Relaxed point defects in Co3NiSi8 (Pm-3m)

Each is one defect in a periodic cell, named by the atoms that it adds and removes. Nearby atoms may have rearranged, and its site needn't be the most stable one. Unless it was free, the lattice is the bulk crystal's, which may come from another functional.

In in place of one Co atom (Co23InNi8Si64), relaxed in r2SCAN:
96
Lattice="10.6473 0 0 0 10.6473 0 0 0 10.6473" pbc="T T T"
Si 1.511 1.178 1.178
Si 9.141 1.178 1.177
Si 1.511 4.149 1.177
Si 9.142 4.149 1.177
Si 4.021 1.34 1.34
Si 6.631 1.34 1.339
Si 4.021 3.986 1.34
Si 6.631 3.987 1.34
Si 1.351 6.697 1.339
Si 3.999 6.681 1.335
Si 6.654 6.681 1.335
Si 9.302 6.697 1.339
Si 1.351 9.276 1.339
Si 3.999 9.293 1.335
Si 6.654 9.293 1.335
Si 9.301 9.276 1.339
In 0.002 2.663 2.663
Co 5.326 2.663 2.663
Co 2.687 5.344 2.663
Co 7.965 5.344 2.663
Co 0.003 7.987 2.662
Co 5.326 7.987 2.663
Co 2.688 10.63 2.663
Co 7.965 10.63 2.663
Si 4.021 1.34 3.986
Si 6.631 1.34 3.986
Si 4.021 3.986 3.986
Si 6.631 3.986 3.986
Si 1.351 6.697 3.987
Si 3.998 6.681 3.991
Si 6.654 6.681 3.991
Si 9.302 6.697 3.987
Si 1.351 9.276 3.986
Si 3.999 9.293 3.991
Si 6.654 9.293 3.991
Si 9.301 9.276 3.986
Si 1.511 1.178 4.148
Si 9.142 1.178 4.148
Si 1.51 4.149 4.149
Si 9.142 4.149 4.149
Co 2.687 2.663 5.343
Co 7.965 2.663 5.343
Ni 0.002 5.346 5.345
Ni 5.326 5.331 5.331
Co 2.67 7.987 5.33
Co 7.982 7.987 5.33
Ni 0.002 10.629 5.345
Ni 5.326 10.643 5.331
Si 1.351 1.339 6.697
Si 3.999 1.335 6.681
Si 6.654 1.335 6.681
Si 9.301 1.339 6.697
Si 1.351 3.987 6.697
Si 3.998 3.991 6.681
Si 6.654 3.992 6.68
Si 9.302 3.987 6.697
Si 1.355 6.679 6.678
Si 3.99 6.67 6.67
Si 6.663 6.67 6.67
Si 9.298 6.679 6.678
Si 1.355 9.296 6.678
Si 3.99 9.303 6.67
Si 6.662 9.303 6.67
Si 9.298 9.296 6.678
Co 0.003 2.663 7.986
Co 5.326 2.664 7.986
Co 2.67 5.331 7.986
Co 7.982 5.331 7.986
Co 0.003 7.988 7.987
Co 5.326 7.986 7.986
Co 2.671 10.643 7.986
Co 7.982 10.643 7.986
Si 1.351 1.339 9.276
Si 3.999 1.335 9.292
Si 6.654 1.335 9.292
Si 9.301 1.339 9.276
Si 1.351 3.987 9.276
Si 3.999 3.992 9.292
Si 6.654 3.992 9.292
Si 9.302 3.987 9.276
Si 1.355 6.678 9.295
Si 3.99 6.67 9.303
Si 6.663 6.671 9.303
Si 9.298 6.679 9.295
Si 1.355 9.296 9.295
Si 3.99 9.303 9.303
Si 6.662 9.303 9.302
Si 9.298 9.296 9.295
Co 2.688 2.663 10.629
Co 7.965 2.663 10.629
Ni 0.002 5.345 10.628
Ni 5.326 5.331 10.642
Co 2.671 7.987 10.643
Co 7.982 7.987 10.643
Ni 0.002 10.629 10.629
Ni 5.326 10.642 10.642

In in place of one Ni atom (Co24InNi7Si64), relaxed in r2SCAN:
96
Lattice="10.6473 0 0 0 10.6473 0 0 0 10.6473" pbc="T T T"
In 0.003 0.001 0.001
Ni 5.326 0.001 0.001
Co 2.687 2.686 0.001
Co 7.965 2.687 0.001
Ni 0.003 5.325 0.001
Ni 5.326 5.325 0.001
Co 2.688 7.964 0.001
Co 7.965 7.964 0.001
Si 4.015 1.347 1.347
Si 6.637 1.347 1.346
Si 1.348 4.014 1.347
Si 9.304 4.014 1.347
Si 1.348 6.636 1.347
Si 9.304 6.636 1.347
Si 4.015 9.303 1.347
Si 6.637 9.303 1.347
Si 3.998 3.997 1.352
Si 6.654 3.997 1.353
Si 3.998 6.653 1.353
Si 6.654 6.653 1.353
Si 1.494 1.493 1.493
Si 9.158 1.493 1.493
Si 1.494 9.157 1.493
Si 9.158 9.157 1.493
Co 2.687 0.001 2.686
Co 7.965 0.001 2.686
Co 0.003 2.687 2.686
Co 5.326 2.67 2.67
Co 2.672 5.325 2.67
Co 7.981 5.325 2.67
Co 0.003 7.964 2.686
Co 5.326 7.98 2.67
Si 1.348 1.347 4.014
Si 9.304 1.347 4.014
Si 3.998 1.353 3.997
Si 6.654 1.353 3.997
Si 1.354 3.997 3.997
Si 3.989 3.987 3.987
Si 6.664 3.987 3.987
Si 9.298 3.997 3.997
Si 1.354 6.653 3.997
Si 3.989 6.663 3.987
Si 6.664 6.663 3.987
Si 9.298 6.653 3.997
Si 1.348 9.303 4.014
Si 3.998 9.297 3.997
Si 6.654 9.297 3.997
Si 9.304 9.303 4.014
Ni 0.003 0.001 5.325
Ni 5.326 0.002 5.325
Co 2.672 2.671 5.325
Co 7.981 2.671 5.325
Ni 0.003 5.325 5.325
Ni 5.326 5.325 5.325
Co 2.672 7.98 5.325
Co 7.981 7.979 5.325
Si 1.348 1.347 6.635
Si 9.304 1.347 6.635
Si 1.348 9.303 6.635
Si 9.304 9.303 6.635
Si 3.998 1.353 6.653
Si 6.654 1.353 6.652
Si 1.354 3.997 6.652
Si 3.989 3.987 6.662
Si 6.664 3.988 6.662
Si 9.298 3.997 6.652
Si 1.354 6.653 6.653
Si 3.989 6.663 6.662
Si 6.664 6.663 6.662
Si 9.298 6.653 6.652
Si 3.998 9.297 6.652
Si 6.654 9.297 6.652
Co 2.688 0.001 7.963
Co 7.965 0.001 7.963
Co 0.003 2.687 7.963
Co 5.326 2.671 7.979
Co 2.672 5.325 7.979
Co 7.981 5.325 7.979
Co 0.003 7.964 7.963
Co 5.326 7.98 7.979
Si 1.494 1.493 9.156
Si 9.158 1.493 9.156
Si 1.495 9.157 9.156
Si 9.158 9.157 9.156
Si 4.015 1.347 9.303
Si 6.637 1.347 9.303
Si 1.348 4.014 9.303
Si 3.998 3.997 9.297
Si 6.654 3.997 9.297
Si 9.304 4.014 9.302
Si 1.348 6.636 9.303
Si 9.304 6.636 9.303
Si 3.998 6.653 9.297
Si 6.654 6.653 9.297
Si 4.015 9.303 9.303
Si 6.637 9.303 9.303

In in place of one Si atom (Co24InNi8Si63), relaxed in r2SCAN:
96
Lattice="10.6473 0 0 0 10.6473 0 0 0 10.6473" pbc="T T T"
In 1.324 1.322 1.322
Si 4.046 1.345 1.344
Si 6.663 1.345 1.345
Si 9.245 1.35 1.349
Si 1.346 4.045 1.344
Si 4.002 4 1.347
Si 6.666 3.993 1.344
Si 9.289 4.001 1.344
Si 1.346 6.662 1.345
Si 3.994 6.665 1.344
Si 6.668 6.667 1.345
Si 9.298 6.665 1.344
Si 1.351 9.243 1.349
Si 4.002 9.288 1.344
Si 6.666 9.297 1.344
Si 9.291 9.289 1.349
Co 5.335 2.675 2.675
Co 10.568 2.749 2.749
Co 2.676 5.334 2.675
Co 7.975 5.337 2.669
Co 5.338 7.974 2.669
Co 10.641 7.975 2.672
Co 2.75 10.567 2.749
Co 7.976 10.64 2.672
Si 1.346 1.345 4.044
Si 4.002 1.347 4
Si 6.666 1.345 3.992
Si 9.289 1.344 4
Si 1.348 4 4
Si 3.991 3.99 3.989
Si 6.665 3.99 3.99
Si 9.268 4.022 4.022
Si 1.346 6.665 3.992
Si 3.991 6.664 3.99
Si 6.669 6.668 3.993
Si 9.301 6.668 3.99
Si 1.345 9.288 4
Si 4.024 9.267 4.022
Si 6.669 9.3 3.99
Si 9.302 9.301 3.987
Co 2.676 2.675 5.334
Co 7.975 2.669 5.336
Ni 5.331 5.33 5.329
Ni 10.646 5.338 5.338
Co 2.671 7.974 5.336
Co 7.986 7.985 5.329
Ni 5.339 10.644 5.338
Ni 10.641 10.64 5.332
Si 1.346 1.345 6.662
Si 3.994 1.345 6.665
Si 6.668 1.346 6.666
Si 9.298 1.345 6.665
Si 1.346 3.993 6.665
Si 3.991 3.99 6.663
Si 6.669 3.993 6.667
Si 9.301 3.99 6.668
Si 1.347 6.667 6.666
Si 3.995 6.668 6.667
Si 6.668 6.667 6.667
Si 9.298 6.667 6.666
Si 1.346 9.297 6.665
Si 3.991 9.3 6.668
Si 6.668 9.297 6.667
Si 9.304 9.303 6.662
Co 5.338 2.669 7.973
Co 10.641 2.673 7.975
Co 2.671 5.337 7.973
Co 7.986 5.329 7.984
Co 5.33 7.985 7.984
Co 10.646 7.975 7.975
Co 2.674 10.64 7.975
Co 7.977 10.644 7.975
Si 1.351 1.35 9.243
Si 4.002 1.344 9.287
Si 6.666 1.345 9.296
Si 9.291 1.35 9.289
Si 1.345 4.001 9.287
Si 4.024 4.022 9.267
Si 6.669 3.99 9.299
Si 9.302 3.987 9.301
Si 1.346 6.665 9.297
Si 3.991 6.668 9.299
Si 6.668 6.667 9.296
Si 9.304 6.662 9.302
Si 1.351 9.289 9.289
Si 3.989 9.301 9.301
Si 6.664 9.303 9.302
Si 9.263 9.262 9.262
Co 2.75 2.749 10.567
Co 7.976 2.672 10.64
Ni 5.339 5.338 10.644
Ni 10.641 5.333 10.64
Co 2.674 7.975 10.639
Co 7.977 7.975 10.644
Ni 5.334 10.64 10.639
Ni 10.558 10.557 10.556
